Relaxed point defects in ScN (Fm-3m)

Each is one defect in a periodic cell, named by the atoms that it adds and removes. Nearby atoms may have rearranged, and its site needn't be the most stable one. Unless it was free, the lattice is the bulk crystal's, which may come from another functional.

One N vacancy (N26Sc27, charge +1), loosely relaxed in r2SCAN:
53
Lattice="-6.747 0 6.747 0 6.747 6.747 -6.747 6.747 0" pbc="T T T"
N -2.238 2.243 2.245
Sc -0.068 2.261 2.243
N -4.5 4.507 2.244
Sc -4.484 6.682 2.242
N -6.738 6.754 2.242
N -4.497 2.248 4.504
N -6.741 4.493 4.493
Sc -4.5 4.505 4.498
N -2.249 4.497 4.488
Sc 0 4.497 4.498
N -9 6.75 4.491
Sc -6.743 6.751 4.481
N -4.496 6.756 4.483
Sc -8.987 8.994 4.501
N -6.734 8.996 4.481
Sc -4.498 8.995 4.561
Sc -4.497 2.25 6.674
N -8.996 4.494 6.744
Sc -6.748 4.498 6.736
Sc -8.995 6.747 6.735
N -6.744 6.746 6.744
Sc -4.495 6.742 6.736
N -2.251 6.747 6.74
Sc -6.752 8.998 6.734
N -4.496 8.997 6.729
N -6.742 11.24 6.742
N -6.734 2.249 6.751
N -4.497 4.489 6.751
Sc -13.488 6.751 6.75
N -11.241 6.758 6.75
N -9.005 8.992 6.754
Sc -9 11.239 6.75
Sc -8.989 4.506 8.989
N -6.733 4.487 8.991
Sc -4.509 4.561 8.991
Sc -6.752 6.741 8.99
N -4.491 6.736 8.991
N -9.006 6.757 8.989
Sc -8.929 8.985 8.993
N -6.759 9.002 8.989
Sc -4.499 8.995 8.989
N -9 11.237 8.989
Sc -6.751 11.253 8.99
Sc -8.989 13.487 8.989
Sc -8.994 6.748 11.243
N -6.745 6.747 11.235
N -9.007 8.995 11.23
Sc -6.753 8.997 11.244
N -11.244 11.233 11.23
Sc -8.999 11.242 11.228
Sc -11.243 13.484 11.245
Sc -8.989 8.992 13.485
Sc -11.249 11.255 13.483

One interstitial N atom (N28Sc27, charge +1, atomic moments summing to 1.5 μB), loosely relaxed in r2SCAN:
55
Lattice="-6.747 0 6.747 0 6.747 6.747 -6.747 6.747 0" pbc="T T T"
Sc -6.754 6.738 0.015
Sc -4.498 2.248 2.249
N -2.304 2.252 2.248
Sc -0.224 2.256 2.249
Sc -6.748 4.508 2.249
N -4.491 4.456 2.249
Sc -2.251 4.499 2.249
Sc -4.5 6.548 2.249
N -6.809 6.693 2.249
Sc -6.731 2.248 4.535
N -4.498 2.248 4.537
N -6.742 4.491 4.511
Sc -4.502 4.484 4.533
N -2.255 4.496 4.5
Sc -0.01 4.502 4.496
Sc -6.755 6.739 4.484
N -4.493 6.735 4.489
Sc -11.243 6.759 4.532
N -9.003 6.752 4.511
Sc -9.011 8.995 4.534
N -6.762 8.998 4.491
Sc -4.498 8.995 4.519
Sc -4.499 2.248 6.726
N -9.002 4.496 6.745
Sc -6.757 4.503 6.749
Sc -8.987 6.741 6.749
N -6.742 6.747 6.745
Sc -4.495 6.758 6.712
N -2.255 6.753 6.735
Sc -6.733 8.995 6.711
N -4.499 8.995 6.708
N -6.741 11.238 6.734
N -6.762 2.251 6.756
N -4.504 4.508 6.756
N -11.24 6.738 6.757
N -8.981 8.992 6.754
Sc -8.989 11.252 6.761
N -6.74 4.491 8.996
Sc -4.497 4.696 8.996
Sc -6.746 6.744 8.996
N -9.004 6.752 8.996
N -4.506 6.788 8.996
N -11.706 8.572 9.01
Sc -8.773 8.988 8.996
N -6.693 8.991 8.997
N -10.784 9.419 8.982
N -8.935 11.297 8.996
Sc -8.996 13.482 8.996
Sc -8.987 6.741 11.244
N -6.743 6.747 11.247
N -8.982 8.992 11.236
N -11.251 11.253 11.235
Sc -8.99 11.252 11.23
Sc -9.013 8.995 13.457
Sc -11.248 11.231 13.46

One interstitial N atom (N28Sc27, charge +3), loosely relaxed in r2SCAN:
55
Lattice="-6.747 0 6.747 0 6.747 6.747 -6.747 6.747 0" pbc="T T T"
N -2.297 2.239 2.248
Sc -6.761 4.52 2.249
N -4.498 4.456 2.249
Sc -4.506 6.522 2.248
N -6.8 6.701 2.249
Sc -0.237 2.251 2.25
Sc -6.736 2.249 4.528
N -4.497 2.248 4.514
Sc -8.987 4.512 4.489
N -6.737 4.485 4.511
Sc -4.504 4.488 4.525
N -2.257 4.492 4.494
Sc -0.014 4.504 4.499
Sc -6.757 6.733 4.489
N -4.5 6.748 4.478
Sc -2.238 6.739 4.5
Sc -11.241 6.754 4.526
N -9.008 6.759 4.511
Sc -9.005 8.994 4.525
N -6.743 8.992 4.478
Sc -4.496 8.996 4.604
Sc -4.502 2.247 6.641
Sc -6.759 4.504 6.745
Sc -8.983 6.739 6.746
Sc -4.493 6.755 6.72
N -2.26 6.759 6.734
Sc -6.739 8.996 6.72
N -4.5 8.995 6.731
N -6.736 11.231 6.734
N -6.744 2.245 6.771
N -9.003 4.492 6.751
N -4.497 4.495 6.767
N -11.246 6.749 6.767
N -6.74 6.751 6.751
N -9.001 8.998 6.766
Sc -8.987 11.258 6.756
Sc -6.757 13.479 6.755
Sc -8.982 4.509 8.996
N -6.735 4.491 8.996
Sc -4.49 4.721 8.997
Sc -6.761 6.734 8.996
N -9.009 6.752 8.996
N -4.499 6.787 8.996
N -11.672 8.591 9.013
Sc -8.761 8.992 8.995
N -6.7 9.004 8.997
Sc -4.499 8.995 8.996
N -10.818 9.399 8.979
N -8.943 11.29 8.996
Sc -8.983 13.47 8.997
N -6.742 6.751 11.241
N -8.999 8.998 11.222
N -11.245 11.241 11.225
Sc -9.008 8.994 13.464
Sc -11.25 11.235 13.466

One interstitial N atom (N28Sc27, charge -1), loosely relaxed in r2SCAN:
55
Lattice="-6.747 0 6.747 0 6.747 6.747 -6.747 6.747 0" pbc="T T T"
Sc -4.483 4.475 0.249
N -2.219 2.216 2.245
N -6.735 6.735 2.244
N -4.477 4.478 2.345
N -4.479 2.188 4.479
N -6.764 4.475 4.477
Sc -4.476 4.472 4.478
N -2.193 4.476 4.481
N -8.994 6.703 4.478
Sc -6.723 6.725 4.477
N -4.476 6.76 4.477
Sc -8.973 8.968 4.477
N -6.707 8.994 4.476
N -4.485 4.478 6.612
N -6.737 2.215 6.712
Sc -6.763 4.475 6.706
Sc -8.982 6.712 6.74
N -6.734 6.735 6.71
N -2.216 6.737 6.711
Sc -4.476 6.764 6.705
Sc -11.221 8.931 6.702
N -8.966 8.964 6.709
Sc -6.714 8.981 6.74
Sc -8.937 11.221 6.704
N -8.947 4.475 6.799
N -11.224 6.759 6.804
N -4.476 8.942 6.801
N -6.763 11.224 6.805
Sc -4.472 4.474 8.71
N -6.761 4.476 8.906
N -4.477 6.761 8.902
N -11.225 8.944 8.903
N -8.945 11.222 8.904
Sc -8.942 4.471 9.002
N -8.963 6.737 8.988
Sc -6.716 6.714 8.962
Sc -11.222 6.767 9.001
Sc -4.472 8.935 9.001
Sc -13.463 8.982 8.96
Sc -8.981 8.98 8.964
N -6.739 8.962 8.989
Sc -6.768 11.222 9.001
Sc -8.982 13.462 8.96
N -11.203 11.22 10.578
Sc -8.975 6.724 11.224
N -6.704 6.7 11.221
Sc -11.222 9.037 11.227
N -8.998 8.997 11.229
Sc -6.721 8.969 11.224
Sc -13.427 11.221 11.221
Sc -9.022 11.22 11.23
Sc -11.223 13.403 11.223
N -11.255 11.23 11.874
Sc -8.981 8.982 13.488
Sc -13.463 13.462 13.486

One interstitial N atom (N28Sc27, charge -3), loosely relaxed in r2SCAN:
55
Lattice="-6.747 0 6.747 0 6.747 6.747 -6.747 6.747 0" pbc="T T T"
Sc -2.238 2.234 0.008
Sc -4.509 4.507 0.006
Sc -6.748 6.745 0.014
Sc -6.747 4.511 2.244
Sc -8.978 6.746 2.243
Sc -4.516 6.745 2.244
Sc -6.749 8.978 2.245
Sc -4.496 2.247 2.253
N -2.259 2.256 2.266
N -4.489 4.487 2.265
Sc -2.251 4.497 2.252
N -6.746 6.744 2.271
N -4.483 2.259 4.496
Sc -2.255 2.252 4.503
N -6.736 4.497 4.507
Sc -4.491 4.49 4.503
N -2.262 4.484 4.496
Sc -6.745 6.745 4.493
N -4.497 6.738 4.504
N -8.995 6.751 4.504
Sc -2.236 6.752 4.518
N -6.755 8.991 4.505
Sc -6.741 11.257 4.517
N -6.749 2.25 6.748
Sc -6.753 4.491 6.745
N -4.507 4.505 6.737
N -11.237 6.742 6.748
Sc -9 6.738 6.746
N -6.746 6.743 6.743
N -2.255 6.747 6.747
Sc -4.493 6.752 6.744
N -8.986 8.983 6.737
Sc -6.74 8.996 6.744
N -6.744 11.235 6.747
N -8.993 4.497 6.762
Sc -11.266 8.973 6.758
N -4.498 8.991 6.763
Sc -8.974 11.264 6.757
N -11.434 8.81 8.831
N -8.807 11.429 8.83
N -6.769 4.506 8.989
Sc -4.523 4.521 8.97
N -8.985 6.724 8.99
Sc -6.747 6.745 9.003
N -4.508 6.766 8.988
Sc -8.973 8.972 8.973
N -6.724 8.981 8.99
N -10.119 10.123 10.007
N -6.747 6.744 11.239
Sc -11.237 9.006 11.237
Sc -9 11.231 11.239
Sc -6.752 8.978 11.264
Sc -11.259 13.484 11.265
N -8.824 8.825 11.43
N -11.418 11.411 11.429

One interstitial N atom (N28Sc27, charge +2, atomic moments summing to 0.8 μB), loosely relaxed in r2SCAN:
55
Lattice="-6.747 0 6.747 0 6.747 6.747 -6.747 6.747 0" pbc="T T T"
Sc -4.498 2.248 2.249
Sc -0.229 2.257 2.249
Sc -6.757 4.515 2.246
N -4.493 4.455 2.248
Sc -4.496 6.54 2.247
N -6.801 6.699 2.249
N -2.304 2.25 2.251
Sc -6.735 2.247 4.522
N -4.5 2.249 4.522
Sc -8.986 4.504 4.488
N -6.738 4.486 4.507
Sc -4.499 4.488 4.519
N -2.253 4.497 4.497
Sc -0.013 4.506 4.5
Sc -6.753 6.734 4.488
N -4.5 6.747 4.485
Sc -11.242 6.751 4.52
N -9.004 6.753 4.509
Sc -9.004 8.993 4.521
N -6.752 8.995 4.489
Sc -4.506 9.002 4.597
Sc -4.491 2.241 6.648
N -8.999 4.494 6.748
Sc -6.753 4.499 6.747
Sc -8.984 6.737 6.745
N -6.744 6.746 6.748
Sc -4.498 6.755 6.726
N -2.26 6.757 6.738
Sc -6.74 8.997 6.724
N -4.497 8.994 6.723
N -6.74 11.237 6.736
N -6.746 2.246 6.763
N -4.497 4.496 6.76
N -11.244 6.745 6.757
N -8.992 8.995 6.756
Sc -8.991 11.256 6.757
Sc -6.758 13.486 6.757
Sc -8.993 4.504 8.996
N -6.74 4.49 8.995
Sc -4.501 4.703 8.998
Sc -6.751 6.739 8.996
N -9.004 6.753 8.997
N -4.504 6.788 8.997
N -11.693 8.586 9.012
Sc -8.768 8.987 8.996
N -6.693 8.994 8.994
N -10.798 9.404 8.979
N -8.943 11.291 8.996
Sc -8.987 13.475 8.999
Sc -8.991 6.744 11.245
N -6.745 6.749 11.244
N -8.998 8.997 11.229
N -11.247 11.245 11.235
Sc -9.009 8.996 13.47
Sc -11.249 11.239 13.472

N in place of one Sc atom (N28Sc26, charge +2), loosely relaxed in r2SCAN:
54
Lattice="-6.747 0 6.747 0 6.747 6.747 -6.747 6.747 0" pbc="T T T"
N -0.595 0.598 0.612
N -6.842 6.844 1.798
Sc -4.494 2.251 2.246
N -4.528 4.53 2.224
Sc -2.251 4.494 2.245
N -2.27 2.272 2.266
N -4.526 2.232 4.522
Sc -2.254 2.26 4.497
N -6.74 4.487 4.49
Sc -4.502 4.503 4.501
N -2.23 4.53 4.519
N -8.938 6.744 4.46
Sc -6.744 6.744 4.546
N -4.482 6.742 4.487
N -6.74 8.94 4.461
N -8.939 4.459 6.733
N -4.489 4.49 6.734
Sc -6.741 4.57 6.731
N -11.057 6.738 6.74
Sc -8.991 6.743 6.732
N -6.69 6.694 6.693
Sc -4.57 6.742 6.731
Sc -11.193 8.921 6.749
N -4.457 8.942 6.735
N -8.986 8.988 6.738
Sc -6.741 8.992 6.729
N -6.736 11.06 6.742
Sc -8.917 11.2 6.747
N -6.838 1.766 6.858
N -1.764 6.839 6.856
N -6.741 4.461 8.943
Sc -11.194 6.749 8.91
N -4.458 6.741 8.942
Sc -6.748 11.195 8.908
N -8.984 6.745 8.987
Sc -6.742 6.739 8.977
N -11.248 8.99 8.982
Sc -8.994 8.996 8.988
N -6.745 8.986 8.987
Sc -11.234 11.236 8.977
N -8.99 11.247 8.98
Sc -13.484 9.092 9.087
Sc -9.09 13.488 9.085
N -6.739 6.743 11.065
Sc -8.92 6.753 11.184
Sc -6.748 8.919 11.179
Sc -11.23 8.983 11.23
N -8.985 8.99 11.243
Sc -8.979 11.236 11.227
N -11.256 11.259 11.249
Sc -6.735 4.567 11.301
Sc -4.566 6.737 11.302
Sc -9.09 9.091 13.479
Sc -11.313 11.315 13.476

N in place of one Sc atom (N28Sc26, charge -2, atomic moments summing to 1.4 μB), loosely relaxed in r2SCAN:
54
Lattice="-6.747 0 6.747 0 6.747 6.747 -6.747 6.747 0" pbc="T T T"
Sc -2.217 0.021 2.196
Sc -0.009 2.196 2.19
N -2.263 2.27 2.241
N -4.518 4.519 2.232
Sc -6.753 4.555 2.301
N -6.758 6.762 2.4
Sc -4.551 0.024 4.533
N -4.51 2.27 4.488
Sc -2.242 2.251 4.493
Sc -9.001 4.52 4.496
N -6.757 4.508 4.483
Sc -4.51 4.524 4.494
N -2.249 4.518 4.501
N -9.012 6.761 4.484
Sc -6.758 6.77 4.49
N -4.503 6.764 4.486
N -6.76 9.021 4.489
Sc -4.51 9 4.496
N -6.825 12.305 6.638
Sc -8.939 2.199 6.739
Sc -4.538 2.197 6.734
N -6.778 2.389 6.74
N -9.022 4.508 6.738
Sc -6.741 4.497 6.739
N -4.508 4.506 6.736
Sc -11.192 4.56 6.739
Sc -2.3 4.551 6.74
N -11.096 6.768 6.74
Sc -8.998 6.77 6.737
N -6.771 6.756 6.731
Sc -4.513 6.769 6.737
N -2.443 6.779 6.741
Sc -6.747 8.927 6.74
N -9.015 9.023 6.739
N -4.525 9.017 6.734
N -6.748 11.006 6.764
Sc -11.294 6.764 8.946
Sc -8.998 4.522 8.979
N -6.756 4.507 8.996
Sc -4.511 4.52 8.982
N -9.012 6.763 8.991
Sc -6.756 6.765 8.976
N -4.503 6.759 8.989
N -11.264 9.012 8.981
Sc -8.994 9.001 8.986
N -6.764 9.022 8.983
Sc -4.515 8.995 8.972
N -8.997 11.269 8.98
N -6.758 6.787 11.048
Sc -6.751 4.559 11.192
N -9.006 9.015 11.238
N -11.267 11.27 11.247
Sc -8.957 6.767 11.28
Sc -6.75 8.947 11.285

N in place of one Sc atom (N28Sc26, charge -4), loosely relaxed in r2SCAN:
54
Lattice="-6.747 0 6.747 0 6.747 6.747 -6.747 6.747 0" pbc="T T T"
Sc -4.564 4.548 0.021
Sc -4.552 6.739 2.211
Sc -6.752 8.946 2.214
N -2.255 2.242 2.274
N -4.505 4.489 2.273
N -6.75 6.743 2.391
N -4.516 2.227 4.526
Sc -8.991 4.487 4.528
N -6.759 4.472 4.514
Sc -4.519 4.491 4.52
N -2.265 4.486 4.509
N -9.022 6.736 4.512
Sc -6.756 6.735 4.505
N -4.5 6.737 4.515
Sc -8.988 8.981 4.522
N -6.758 9.002 4.511
Sc -4.525 8.975 4.531
Sc -6.762 2.182 4.58
Sc -0.023 4.572 4.581
Sc -11.262 6.734 4.565
Sc -2.208 6.726 4.557
N -6.768 6.732 6.72
N -6.743 2.404 6.796
N -9.008 4.482 6.765
Sc -6.754 4.487 6.772
N -4.494 4.484 6.762
N -11.102 6.744 6.786
Sc -9.005 6.74 6.773
Sc -4.507 6.735 6.762
N -2.448 6.749 6.841
Sc -2.194 8.914 6.77
Sc -11.29 8.95 6.774
N -9.009 9.002 6.763
Sc -6.759 8.991 6.766
N -4.501 8.991 6.758
N -6.739 11.051 6.832
Sc -8.944 11.304 6.766
Sc -6.743 6.745 8.917
Sc -8.991 4.499 8.996
N -6.754 4.477 8.991
Sc -4.521 4.503 9.014
N -9.023 6.738 8.988
N -4.493 6.739 9.004
N -11.251 8.992 9.019
Sc -8.989 8.971 9.016
N -6.753 9.001 8.996
Sc -4.518 8.975 9
N -9.004 11.232 9.019
Sc -6.753 11.273 8.957
Sc -8.966 13.483 8.957
N -6.711 6.765 10.876
N -8.999 8.98 11.266
N -11.26 11.25 11.276
N -6.958 6.622 12.199

N in place of one Sc atom (N28Sc26, charge +1, atomic moments summing to 0.7 μB), loosely relaxed in r2SCAN:
54
Lattice="-6.747 0 6.747 0 6.747 6.747 -6.747 6.747 0" pbc="T T T"
Sc -2.311 2.313 0.002
N -0.545 0.551 0.564
N -6.841 6.846 1.861
Sc -4.498 2.252 2.246
N -4.52 4.524 2.225
Sc -2.316 0.007 2.31
N -2.279 2.279 2.272
N -4.52 2.234 4.515
Sc -2.251 2.256 4.5
N -6.738 4.484 4.491
Sc -4.504 4.504 4.498
N -2.232 4.522 4.514
N -8.94 6.74 4.468
N -4.478 6.74 4.487
Sc -6.753 6.75 4.523
N -6.739 8.946 4.469
N -8.945 4.464 6.734
Sc -6.751 4.548 6.735
N -4.486 4.488 6.733
N -11.06 6.733 6.738
Sc -8.993 6.744 6.73
N -6.686 6.687 6.693
Sc -4.556 6.749 6.735
Sc -11.22 8.921 6.742
N -4.464 8.946 6.735
N -8.991 8.991 6.742
Sc -6.741 8.992 6.727
N -6.731 11.062 6.741
Sc -8.918 11.227 6.742
N -6.835 1.828 6.856
N -1.82 6.834 6.853
Sc -11.222 6.747 8.904
N -4.464 6.742 8.947
Sc -6.745 11.22 8.903
Sc -8.998 4.501 8.993
N -6.739 4.468 8.951
Sc -4.489 4.493 8.977
N -8.985 6.748 8.99
Sc -6.745 6.741 8.979
N -11.25 8.99 8.981
Sc -8.993 8.997 8.991
N -6.747 8.99 8.99
N -8.986 11.25 8.98
Sc -6.749 2.317 9.056
N -6.73 6.735 11.067
Sc -8.918 6.751 11.208
Sc -6.745 8.916 11.203
Sc -11.229 8.983 11.231
N -8.984 8.986 11.246
Sc -8.98 11.234 11.229
N -11.25 11.254 11.245
Sc -6.737 4.562 11.295
Sc -4.563 6.739 11.294
Sc -11.308 11.307 13.475

N in place of one Sc atom (N28Sc26, charge -1, atomic moments summing to 0.7 μB), loosely relaxed in r2SCAN:
54
Lattice="-6.747 0 6.747 0 6.747 6.747 -6.747 6.747 0" pbc="T T T"
N -2.255 2.254 2.235
N -4.511 4.514 2.238
Sc -6.744 4.549 2.355
N -6.752 6.743 2.39
Sc -4.541 0.009 4.533
N -4.515 2.254 4.496
Sc -2.253 2.251 4.489
Sc -9.002 4.512 4.492
N -6.756 4.504 4.495
Sc -4.505 4.514 4.49
N -2.251 4.508 4.494
N -9.003 6.756 4.489
Sc -6.757 6.769 4.496
N -4.501 6.76 4.493
N -6.759 9.035 4.505
Sc -4.506 9 4.498
Sc -6.749 2.201 4.551
N -6.932 12.401 6.569
Sc -8.931 2.202 6.739
Sc -4.549 2.191 6.741
N -6.77 2.38 6.736
N -9.005 4.505 6.74
Sc -6.742 4.498 6.74
N -4.518 4.504 6.739
Sc -2.361 4.54 6.727
Sc -11.136 4.551 6.747
N -11.106 6.745 6.743
Sc -8.998 6.772 6.74
N -6.761 6.781 6.741
Sc -4.521 6.767 6.738
N -2.427 6.757 6.747
Sc -6.749 8.935 6.738
N -9.001 9.033 6.737
N -4.539 9.031 6.739
N -6.738 11.186 6.769
Sc -6.749 2.188 8.925
Sc -11.287 6.762 8.948
Sc -9.002 4.514 8.983
N -6.756 4.505 8.98
Sc -4.507 4.514 8.984
N -8.999 6.76 8.994
Sc -6.756 6.765 8.977
N -4.504 6.757 8.988
Sc -2.22 6.756 8.956
N -11.26 9.004 8.985
Sc -8.993 9.003 8.983
N -6.756 9.035 8.967
Sc -4.506 8.996 8.983
N -8.99 11.26 8.972
Sc -6.762 4.532 11.12
N -6.746 6.751 11.078
N -9.001 8.999 11.241
Sc -8.97 6.756 11.272
N -11.27 11.258 11.251

N in place of one Sc atom (N28Sc26, charge -3, atomic moments summing to 0.7 μB), loosely relaxed in r2SCAN:
54
Lattice="-6.747 0 6.747 0 6.747 6.747 -6.747 6.747 0" pbc="T T T"
Sc -4.558 4.546 0.02
Sc -4.542 6.74 2.208
Sc -6.755 8.927 2.202
N -2.255 2.239 2.273
N -4.512 4.492 2.269
Sc -2.249 4.497 2.252
N -6.753 6.742 2.391
N -4.519 2.232 4.523
Sc -9.007 4.504 4.53
N -6.758 4.477 4.505
Sc -4.503 4.509 4.519
N -2.25 4.494 4.518
N -9.025 6.736 4.514
Sc -6.757 6.736 4.506
N -4.494 6.737 4.512
Sc -9.007 8.967 4.521
N -6.759 9.001 4.505
Sc -4.508 8.965 4.531
Sc -6.76 2.287 4.553
Sc -11.27 6.734 4.572
Sc -2.214 6.735 4.566
Sc -6.754 11.205 4.565
N -6.764 6.733 6.735
N -6.755 2.395 6.763
N -9.01 4.485 6.766
Sc -6.754 4.491 6.772
N -4.501 4.483 6.76
N -11.095 6.74 6.791
Sc -9.006 6.74 6.777
Sc -4.506 6.735 6.767
N -2.441 6.748 6.828
Sc -11.289 8.949 6.77
Sc -2.206 8.929 6.768
N -9.011 8.996 6.763
Sc -6.758 8.977 6.768
N -4.505 8.99 6.76
N -6.752 11.055 6.792
Sc -8.956 11.288 6.773
Sc -6.752 6.742 8.924
Sc -6.758 11.291 8.948
N -6.758 4.484 9.007
Sc -4.52 4.503 9.008
N -9.019 6.735 9
N -4.499 6.74 9.007
Sc -2.227 6.735 8.952
N -11.253 8.988 9.016
Sc -8.994 8.974 9.008
N -6.753 8.994 9.007
Sc -4.515 8.977 8.998
N -9.009 11.233 9.021
N -6.735 6.766 10.93
N -8.995 8.979 11.27
N -11.264 11.245 11.266
N -6.863 6.637 12.237

Sc in place of one N atom (N26Sc28, charge +2), loosely relaxed in r2SCAN:
54
Lattice="-6.747 0 6.747 0 6.747 6.747 -6.747 6.747 0" pbc="T T T"
Sc -4.497 2.25 2.246
N -2.273 2.273 2.265
Sc -6.737 4.504 2.274
N -4.475 4.477 2.269
Sc -8.992 6.758 2.276
N -6.698 6.796 2.252
Sc -0.262 2.469 2.451
Sc -4.275 6.477 2.462
Sc -6.74 2.283 4.499
N -4.47 2.281 4.461
Sc -8.975 4.517 4.504
N -6.731 4.516 4.514
Sc -4.489 4.525 4.518
N -2.23 4.514 4.504
N -4.463 6.747 4.538
Sc -11.218 6.752 4.502
N -8.975 6.767 4.512
Sc -6.731 6.772 4.524
Sc -8.973 9.004 4.514
N -6.734 9.032 4.529
Sc -4.481 9.016 4.599
Sc -4.293 2.465 6.467
Sc -0.14 6.621 6.611
N -4.464 4.557 6.74
N -8.947 9.033 6.74
N -4.474 9.024 6.737
Sc -8.986 2.28 6.756
N -6.711 2.261 6.767
Sc -11.216 4.511 6.753
N -8.978 4.517 6.769
Sc -6.723 4.528 6.755
N -11.224 6.778 6.764
Sc -8.967 6.777 6.755
N -6.721 6.773 6.753
Sc -4.485 6.761 6.771
N -2.239 6.762 6.756
Sc -6.734 9.014 6.772
Sc -8.969 11.273 6.773
N -6.736 11.258 6.757
Sc -12.185 8.036 8.023
Sc -8.961 4.529 9.009
N -6.744 4.536 9.031
Sc -4.485 4.564 9.01
N -4.471 6.735 9.009
N -8.956 6.754 9.028
Sc -6.728 6.769 9.003
Sc -8.93 9.009 9.014
N -6.757 9.023 9.007
N -8.991 11.252 9.014
N -6.723 6.769 11.249
N -8.986 9.014 11.248
Sc -8.972 6.774 11.276
Sc -13.467 11.275 11.276
N -11.227 11.263 11.254

Sc in place of one N atom (N26Sc28, charge +4), loosely relaxed in r2SCAN:
54
Lattice="-6.747 0 6.747 0 6.747 6.747 -6.747 6.747 0" pbc="T T T"
Sc -4.494 2.254 2.247
N -2.276 2.272 2.27
Sc -6.736 4.513 2.27
N -4.475 4.469 2.274
Sc -8.987 6.755 2.27
N -6.72 6.78 2.265
Sc -0.282 2.492 2.459
Sc -4.242 6.465 2.471
Sc -6.741 2.281 4.495
N -4.466 2.281 4.467
Sc -8.979 4.517 4.504
N -6.721 4.516 4.513
Sc -4.485 4.525 4.525
N -2.228 4.518 4.504
Sc -11.217 6.752 4.5
N -8.984 6.773 4.512
Sc -6.734 6.767 4.524
N -4.47 6.759 4.526
Sc -8.97 9.009 4.525
N -6.73 9.031 4.52
Sc -4.473 9.019 4.577
Sc -4.291 2.462 6.469
Sc -0.151 6.603 6.59
Sc -8.993 2.282 6.748
Sc -6.735 4.536 6.748
N -4.467 4.534 6.748
Sc -8.96 6.767 6.747
N -8.963 9.031 6.749
N -4.47 9.025 6.733
N -6.687 2.276 6.795
Sc -11.216 4.511 6.753
N -8.975 4.518 6.772
N -11.219 6.797 6.794
N -6.726 6.769 6.762
Sc -4.482 6.772 6.766
N -2.243 6.763 6.755
Sc -6.726 9.014 6.763
Sc -8.975 11.268 6.771
N -6.734 11.254 6.755
Sc -12.244 7.987 8.018
Sc -8.963 4.531 9.007
N -6.735 4.539 9.022
Sc -4.475 4.579 9.018
N -4.474 6.745 9.015
N -8.954 6.758 9.023
Sc -6.723 6.773 9.001
Sc -8.91 9.019 9.014
N -6.747 9.024 9.01
N -8.984 11.255 9.011
N -6.734 6.766 11.25
N -8.981 9.015 11.246
N -11.227 11.256 11.249
Sc -8.971 6.776 11.271
Sc -13.464 11.272 11.271

Sc in place of one N atom (N26Sc28, charge +3, atomic moments summing to 0.7 μB), loosely relaxed in r2SCAN:
54
Lattice="-6.747 0 6.747 0 6.747 6.747 -6.747 6.747 0" pbc="T T T"
N -2.279 2.273 2.267
Sc -6.736 4.507 2.274
N -4.476 4.468 2.273
Sc -8.993 6.759 2.276
N -6.708 6.789 2.259
Sc -0.277 2.477 2.458
Sc -4.267 6.467 2.466
Sc -6.741 2.284 4.498
N -4.467 2.282 4.459
Sc -8.981 4.513 4.501
N -6.73 4.52 4.515
Sc -4.489 4.526 4.524
N -2.233 4.515 4.5
Sc -11.213 6.751 4.498
N -8.971 6.768 4.515
Sc -6.724 6.774 4.525
N -4.457 6.753 4.53
Sc -8.969 9.007 4.518
N -6.731 9.036 4.526
Sc -4.476 9.018 4.588
Sc -4.292 2.464 6.461
Sc -0.148 6.608 6.6
N -4.462 4.544 6.747
N -8.958 9.034 6.746
N -4.473 9.026 6.733
Sc -8.988 2.286 6.752
N -6.702 2.265 6.777
Sc -11.209 4.512 6.754
N -8.973 4.522 6.768
Sc -6.725 4.527 6.754
N -11.223 6.791 6.773
Sc -8.966 6.773 6.756
N -6.728 6.766 6.757
Sc -4.488 6.765 6.765
N -2.243 6.766 6.76
Sc -6.731 9.008 6.768
Sc -8.966 11.275 6.768
N -6.73 11.253 6.76
Sc -12.219 8.01 8.016
Sc -8.961 4.531 9.005
N -6.738 4.536 9.03
Sc -4.479 4.57 9.017
N -4.473 6.738 9.009
N -8.959 6.759 9.029
Sc -6.727 6.771 9.001
Sc -8.92 9.017 9.016
N -6.753 9.024 9.008
Sc -4.498 8.994 8.991
N -8.987 11.257 9.009
N -6.722 6.77 11.248
N -8.986 9.011 11.247
Sc -8.964 6.772 11.28
Sc -13.469 11.278 11.278
N -11.231 11.259 11.254
